Relaxed crystal structures

KPt (P63/mmc), relaxed in r2SCAN+rVV10:
{"group": "P6_3/mmc", "cell": {"a": 5.333, "c": 4.901}, "sites": [["Pt", "2a", 0, 0, 0], ["K", "2c", "1/3", "2/3", 0.25]]}

YCl (P63/mmc), relaxed in r2SCAN:
{"group": "P6_3/mmc", "cell": {"a": 3.448, "c": 8.619}, "sites": [["Y", "2a", 0, 0, 0], ["Cl", "2c", "1/3", "2/3", 0.25]]}

AcI (P63/mmc), relaxed in r2SCAN+rVV10:
{"group": "P6_3/mmc", "cell": {"a": 4.038, "c": 10.453}, "sites": [["Ac", "2a", 0, 0, 0], ["I", "2c", "1/3", "2/3", 0.25]]}

LaCl (P63/mmc), relaxed in r2SCAN+rVV10:
{"group": "P6_3/mmc", "cell": {"a": 3.709, "c": 8.748}, "sites": [["Cl", "2a", 0, 0, 0], ["La", "2c", "1/3", "2/3", 0.25]]}
